Relaxed point defects in TlInS2 (R-3m)

Each is one defect in a periodic cell, named by the atoms that it adds and removes. Nearby atoms may have rearranged, and its site needn't be the most stable one. Unless it was free, the lattice is the bulk crystal's, which may come from another functional.

One In vacancy (In15S32Tl16, net moment 1 μB), relaxed in r2SCAN:
63
Lattice="7.7416 -4.4696 -7.476 0 8.9392 -7.476 0 0 22.4281" pbc="T T T"
S 5.816 5.58 -12.686
In 5.839 3.361 -11.251
Tl 7.627 2.272 -7.481
Tl 2.058 5.568 -7.429
Tl 5.939 5.396 -6.942
S 7.636 -0.061 -5.3
S 3.779 -0.041 -5.21
S 0.108 6.701 -5.154
S 2.122 3.385 -5.025
S 3.967 6.595 -4.947
S 6.266 3.308 -4.546
In 0.078 4.461 -3.756
In 5.656 0.856 -3.738
In 3.937 4.451 -3.392
S 7.474 2.611 -2.93
S 5.816 -1.217 -2.266
S 3.87 2.113 -2.176
S 1.909 5.604 -2.113
Tl 0.001 0.002 0
Tl 1.884 3.263 0
Tl 5.896 3.272 0.005
Tl 3.915 -0.119 0.08
Tl 7.697 0.143 0.289
S 3.899 4.455 2.113
S 7.699 -1.994 2.26
S 1.978 1.059 2.327
S 5.758 1.128 2.414
In 1.886 5.636 3.392
In 0.007 2.202 3.721
In 3.824 2.298 3.756
In 7.732 2.267 3.775
In 1.958 -1.118 3.854
In 5.842 -1.1 3.891
S 3.728 6.733 4.947
S 1.87 3.531 5.025
S -0.001 0.008 5.185
S 5.749 3.444 5.154
S 3.844 0.078 5.284
S 5.698 -3.204 5.58
Tl 1.703 7.842 6.942
Tl 3.794 4.566 7.429
Tl 3.915 -2.158 7.476
Tl 5.853 1.199 7.476
Tl 1.863 1.28 7.488
S 2.117 -1.137 9.372
S 5.887 -1.101 9.668
S 3.888 2.289 9.697
S 1.922 5.616 9.811
In 5.794 -3.333 11.098
In 3.868 0.04 11.061
In 1.945 3.369 11.214
In 3.86 6.686 11.214
S 5.84 1.081 12.538
S 7.67 -2.227 12.625
S 3.902 4.473 12.617
S 2.165 1.201 12.692
S 0.038 4.512 12.731
S 1.924 7.827 12.686
Tl 4.017 2.268 14.663
Tl 5.681 -1.139 14.872
Tl 0.177 2.253 14.94
S 0.007 0.003 17.243
In 1.904 1.108 18.707
